Relaxed crystal structures

Sr5V3O12Cl (P63/m), relaxed in r2SCAN:
{"group": "P6_3/m", "cell": {"a": 10.236, "c": 7.278}, "sites": [["Sr", "4f", "1/3", "2/3", -0.0024], ["Sr", "6h", 0.2516, -0.0007, 0.25], ["V", "6h", 0.0337, 0.6267, 0.25], ["O", "6h", 0.1298, 0.5287, 0.25], ["O", "6h", 0.4884, 0.3301, 0.25], ["O", "12i", 0.0956, 0.7424, 0.0637], ["Cl", "2b", 0, 0, 0]]}

Sr5V3O12F (P63/m), relaxed in r2SCAN:
{"group": "P6_3/m", "cell": {"a": 10.008, "c": 7.43}, "sites": [["Sr", "4f", "1/3", "2/3", -0.001], ["Sr", "6h", 0.2494, 0.0097, 0.25], ["V", "6h", 0.3678, 0.399, 0.25], ["O", "6h", 0.4703, 0.5972, 0.25], ["O", "6h", 0.4831, 0.3175, 0.25], ["O", "12i", 0.2493, 0.341, 0.0676], ["F", "2a", 0, 0, 0.25]]}
